Relaxed crystal structures

LiTaB3 (R-3m), relaxed in r2SCAN:
{"group": "R-3m", "cell": {"a": 3.042, "c": 38.756}, "sites": [["Ta", "6c", 0, 0, 0.0432], ["Li", "6c", 0, 0, 0.1265], ["B", "6c", 0, 0, 0.3333], ["B", "6c", 0, 0, 0.4203], ["B", "6c", 0, 0, 0.2464]]}

NaHf2B5 (R-3m), relaxed in r2SCAN:
{"group": "R-3m", "cell": {"a": 3.144, "c": 64.093}, "sites": [["Hf", "6c", 0, 0, 0.0271], ["Hf", "6c", 0, 0, 0.0813], ["Na", "6c", 0, 0, 0.1391], ["B", "6c", 0, 0, 0.3333], ["B", "6c", 0, 0, 0.3875], ["B", "6c", 0, 0, 0.2791], ["B", "6c", 0, 0, 0.4409], ["B", "6c", 0, 0, 0.2257]]}

MgHfB3 (R-3m), relaxed in r2SCAN:
{"group": "R-3m", "cell": {"a": 3.125, "c": 39.153}, "sites": [["Hf", "6c", 0, 0, 0.0442], ["Mg", "6c", 0, 0, 0.1329], ["B", "6c", 0, 0, 0.3333], ["B", "6c", 0, 0, 0.4221], ["B", "6c", 0, 0, 0.2446]]}

Mg2HfB3 (P-3m1), relaxed in r2SCAN:
{"group": "P-3m1", "cell": {"a": 3.131, "c": 18.19}, "sites": [["Hf", "2c", 0, 0, 0.0953], ["Mg", "2c", 0, 0, 0.2852], ["Mg", "2d", "1/3", "2/3", 0.4289], ["B", "2d", "1/3", "2/3", 0.0001], ["B", "2d", "1/3", "2/3", 0.1913], ["B", "2d", "1/3", "2/3", 0.8094]]}

Li8Ti12B32I (R-3m), relaxed in r2SCAN:
{"group": "R-3m", "cell": {"a": 6.059, "c": 52.36}, "sites": [["Ti", "3a", 0, 0, 0], ["Ti", "9e", 0.5, 0, 0], ["Ti", "6c", 0, 0, 0.0613], ["Ti", "18h", 0.5001, 0.4999, 0.0613], ["Li", "6c", 0, 0, 0.1185], ["Li", "18h", 0.4964, 0.5036, 0.1193], ["I", "3b", 0, 0, 0.5], ["B", "6c", 0, 0, 0.364], ["B", "6c", 0, 0, 0.3026], ["B", "18h", 0.1667, 0.8333, 0.0307], ["B", "18h", 0.8334, 0.1666, 0.0307], ["B", "6c", 0, 0, 0.4246], ["B", "6c", 0, 0, 0.2413], ["B", "18h", 0.1668, 0.8332, 0.0916], ["B", "18h", 0.8333, 0.1667, 0.0919]]}

Li8Ti12B32Br (R-3m), relaxed in r2SCAN:
{"group": "R-3m", "cell": {"a": 6.057, "c": 50.665}, "sites": [["Ti", "3a", 0, 0, 0], ["Ti", "9e", 0.5, 0, 0], ["Ti", "6c", 0, 0, 0.0634], ["Ti", "18h", 0.5002, 0.4998, 0.0634], ["Li", "6c", 0, 0, 0.1225], ["Li", "18h", 0.4952, 0.5048, 0.1237], ["Br", "3b", 0, 0, 0.5], ["B", "6c", 0, 0, 0.3651], ["B", "6c", 0, 0, 0.3016], ["B", "18h", 0.1667, 0.8333, 0.0317], ["B", "18h", 0.8334, 0.1666, 0.0318], ["B", "6c", 0, 0, 0.4275], ["B", "6c", 0, 0, 0.2382], ["B", "18h", 0.1668, 0.8332, 0.0947], ["B", "18h", 0.8332, 0.1668, 0.095]]}

Li8Ti12B32Cl (R-3m), relaxed in r2SCAN:
{"group": "R-3m", "cell": {"a": 6.056, "c": 49.517}, "sites": [["Ti", "3a", 0, 0, 0], ["Ti", "9e", 0.5, 0, 0], ["Ti", "6c", 0, 0, 0.0649], ["Ti", "18h", 0.5002, 0.4998, 0.0649], ["Li", "6c", 0, 0, 0.1253], ["Li", "18h", 0.4939, 0.5061, 0.1268], ["Cl", "3b", 0, 0, 0.5], ["B", "6c", 0, 0, 0.3658], ["B", "6c", 0, 0, 0.3009], ["B", "18h", 0.1667, 0.8333, 0.0325], ["B", "18h", 0.8334, 0.1666, 0.0325], ["B", "6c", 0, 0, 0.4295], ["B", "6c", 0, 0, 0.236], ["B", "18h", 0.1668, 0.8332, 0.0968], ["B", "18h", 0.8332, 0.1668, 0.0972]]}

Na2Li6Ti12B32Cl (R-3m), relaxed in r2SCAN:
{"group": "R-3m", "cell": {"a": 6.062, "c": 49.833}, "sites": [["Ti", "3a", 0, 0, 0], ["Ti", "9e", 0.5, 0, 0], ["Ti", "6c", 0, 0, 0.0646], ["Ti", "18h", 0.5002, 0.4998, 0.0644], ["Na", "6c", 0, 0, 0.1385], ["Li", "18h", 0.495, 0.505, 0.1252], ["Cl", "3b", 0, 0, 0.5], ["B", "6c", 0, 0, 0.3656], ["B", "6c", 0, 0, 0.3011], ["B", "18h", 0.1667, 0.8333, 0.0323], ["B", "18h", 0.8334, 0.1666, 0.0323], ["B", "6c", 0, 0, 0.4289], ["B", "6c", 0, 0, 0.2368], ["B", "18h", 0.1665, 0.8335, 0.0961], ["B", "18h", 0.8336, 0.1664, 0.0964]]}

Na2Li6Ti12B32I (R-3m), relaxed in r2SCAN:
{"group": "R-3m", "cell": {"a": 6.065, "c": 52.476}, "sites": [["Ti", "3a", 0, 0, 0], ["Ti", "9e", 0.5, 0, 0], ["Ti", "6c", 0, 0, 0.0613], ["Ti", "18h", 0.5001, 0.4999, 0.0611], ["Na", "6c", 0, 0, 0.1315], ["Li", "18h", 0.4973, 0.5027, 0.1181], ["I", "3b", 0, 0, 0.5], ["B", "6c", 0, 0, 0.3639], ["B", "6c", 0, 0, 0.3027], ["B", "18h", 0.1667, 0.8333, 0.0306], ["B", "18h", 0.8334, 0.1666, 0.0306], ["B", "6c", 0, 0, 0.4243], ["B", "6c", 0, 0, 0.2418], ["B", "18h", 0.1664, 0.8336, 0.0913], ["B", "18h", 0.8337, 0.1663, 0.0915]]}

Li8Ti12B32F (R-3m), relaxed in r2SCAN:
{"group": "R-3m", "cell": {"a": 6.05, "c": 46.436}, "sites": [["Ti", "3a", 0, 0, 0], ["Ti", "9e", 0.5, 0, 0], ["Ti", "6c", 0, 0, 0.0694], ["Ti", "18h", 0.5004, 0.4996, 0.0693], ["Li", "6c", 0, 0, 0.1337], ["Li", "18h", 0.4879, 0.5121, 0.1364], ["F", "3b", 0, 0, 0.5], ["B", "6c", 0, 0, 0.368], ["B", "6c", 0, 0, 0.2987], ["B", "18h", 0.1667, 0.8333, 0.0347], ["B", "18h", 0.8334, 0.1666, 0.0347], ["B", "6c", 0, 0, 0.4355], ["B", "6c", 0, 0, 0.2294], ["B", "18h", 0.1669, 0.8331, 0.1032], ["B", "18h", 0.833, 0.167, 0.1038]]}

Li8Ti16B40H2Cl (R-3m), relaxed in r2SCAN:
{"group": "R-3m", "cell": {"a": 6.046, "c": 57.898}, "sites": [["Ti", "6c", 0, 0, 0.0278], ["Ti", "18h", 0.5, 0.5, 0.0278], ["Ti", "6c", 0, 0, 0.0835], ["Ti", "18h", 0.4999, 0.5001, 0.0834], ["Li", "6c", 0, 0, 0.1389], ["Li", "18h", 0.5106, 0.4894, 0.1396], ["Cl", "3b", 0, 0, 0.5], ["H", "6c", 0, 0, 0.1714], ["B", "6c", 0, 0, 0.3333], ["B", "18h", 0.1667, 0.8333, 0], ["B", "6c", 0, 0, 0.389], ["B", "6c", 0, 0, 0.2777], ["B", "18h", 0.1666, 0.8334, 0.0557], ["B", "18h", 0.8333, 0.1667, 0.0557], ["B", "6c", 0, 0, 0.4437], ["B", "6c", 0, 0, 0.2232], ["B", "18h", 0.1667, 0.8333, 0.1109], ["B", "18h", 0.8334, 0.1666, 0.1109]]}

Li6Ti12Cu2B32Br (R-3m), relaxed in r2SCAN:
{"group": "R-3m", "cell": {"a": 6.062, "c": 50.564}, "sites": [["Ti", "3a", 0, 0, 0], ["Ti", "9e", 0.5, 0, 0], ["Ti", "6c", 0, 0, 0.0631], ["Ti", "18h", 0.5002, 0.4998, 0.0637], ["Cu", "6c", 0, 0, 0.1182], ["Li", "18h", 0.4951, 0.5049, 0.1254], ["Br", "3b", 0, 0, 0.5], ["B", "6c", 0, 0, 0.3651], ["B", "6c", 0, 0, 0.3016], ["B", "18h", 0.1669, 0.8331, 0.0318], ["B", "18h", 0.8332, 0.1668, 0.0318], ["B", "6c", 0, 0, 0.4277], ["B", "6c", 0, 0, 0.2381], ["B", "18h", 0.168, 0.832, 0.0948], ["B", "18h", 0.8319, 0.1681, 0.0951]]}

Li7Ti12CuB32Cl (R3m), relaxed in r2SCAN:
{"group": "R3m", "cell": {"a": 6.058, "c": 49.385}, "sites": [["Ti", "3a", 0, 0, 0], ["Ti", "9b", 0.5, 0.5, 0], ["Ti", "3a", 0, 0, 0.0648], ["Ti", "9b", 0.5003, 0.4997, 0.0654], ["Ti", "3a", 0, 0, 0.935], ["Ti", "9b", 0.4998, 0.5002, 0.9351], ["Cu", "3a", 0, 0, 0.1214], ["Li", "9b", 0.4937, 0.5063, 0.1284], ["Li", "3a", 0, 0, 0.8745], ["Li", "9b", 0.5057, 0.4943, 0.8726], ["Cl", "3a", 0, 0, 0.5006], ["B", "3a", 0, 0, 0.3659], ["B", "3a", 0, 0, 0.6342], ["B", "3a", 0, 0, 0.3008], ["B", "3a", 0, 0, 0.6992], ["B", "9b", 0.1668, 0.8332, 0.0326], ["B", "9b", 0.8332, 0.1668, 0.0326], ["B", "9b", 0.1667, 0.8333, 0.9675], ["B", "9b", 0.8333, 0.1667, 0.9675], ["B", "3a", 0, 0, 0.4299], ["B", "3a", 0, 0, 0.5703], ["B", "3a", 0, 0, 0.2358], ["B", "3a", 0, 0, 0.7643], ["B", "9b", 0.1679, 0.8321, 0.0971], ["B", "9b", 0.832, 0.168, 0.0975], ["B", "9b", 0.8331, 0.1669, 0.903], ["B", "9b", 0.1669, 0.8331, 0.9026]]}

Li8Ti12B32F (R3m), relaxed in r2SCAN:
{"group": "R3m", "cell": {"a": 6.052, "c": 47.267}, "sites": [["Ti", "3a", 0, 0, 0], ["Ti", "9b", 0.5, 0.5, -0.0001], ["Ti", "3a", 0, 0, 0.0681], ["Ti", "9b", 0.4995, 0.5005, 0.068], ["Ti", "3a", 0, 0, 0.9319], ["Ti", "9b", 0.5, 0.5, 0.9318], ["Li", "3a", 0, 0, 0.1315], ["Li", "9b", 0.5158, 0.4842, 0.1348], ["Li", "3a", 0, 0, 0.8655], ["Li", "9b", 0.4997, 0.5003, 0.8681], ["F", "3a", 0, 0, 0.8274], ["B", "3a", 0, 0, 0.3673], ["B", "3a", 0, 0, 0.6326], ["B", "3a", 0, 0, 0.2992], ["B", "3a", 0, 0, 0.7007], ["B", "9b", 0.1666, 0.8334, 0.034], ["B", "9b", 0.8333, 0.1667, 0.034], ["B", "9b", 0.1667, 0.8333, 0.9659], ["B", "9b", 0.8334, 0.1666, 0.9659], ["B", "3a", 0, 0, 0.4356], ["B", "3a", 0, 0, 0.5649], ["B", "3a", 0, 0, 0.2317], ["B", "3a", 0, 0, 0.7667], ["B", "9b", 0.1671, 0.8329, 0.102], ["B", "9b", 0.8332, 0.1668, 0.1012], ["B", "9b", 0.8337, 0.1663, 0.8984], ["B", "9b", 0.1663, 0.8337, 0.8984]]}

Li8Ti12B32F (P-6m2), relaxed in r2SCAN:
{"group": "P-6m2", "cell": {"a": 6.048, "c": 15.636}, "sites": [["Ti", "1a", 0, 0, 0], ["Ti", "3j", 0.5, 0.5, 0], ["Ti", "2g", 0, 0, 0.2062], ["Ti", "6n", 0.5004, 0.4996, 0.2058], ["Li", "2g", 0, 0, 0.3969], ["Li", "6n", 0.4874, 0.5126, 0.4049], ["F", "1d", "1/3", "2/3", 0.5], ["B", "2h", "1/3", "2/3", 0.1029], ["B", "2i", "2/3", "1/3", 0.103], ["B", "6n", 0.1667, 0.8333, 0.103], ["B", "6n", 0.8334, 0.1666, 0.1031], ["B", "2h", "1/3", "2/3", 0.3038], ["B", "2i", "2/3", "1/3", 0.3091], ["B", "6n", 0.1669, 0.8331, 0.3066], ["B", "6n", 0.8329, 0.1671, 0.3083]]}
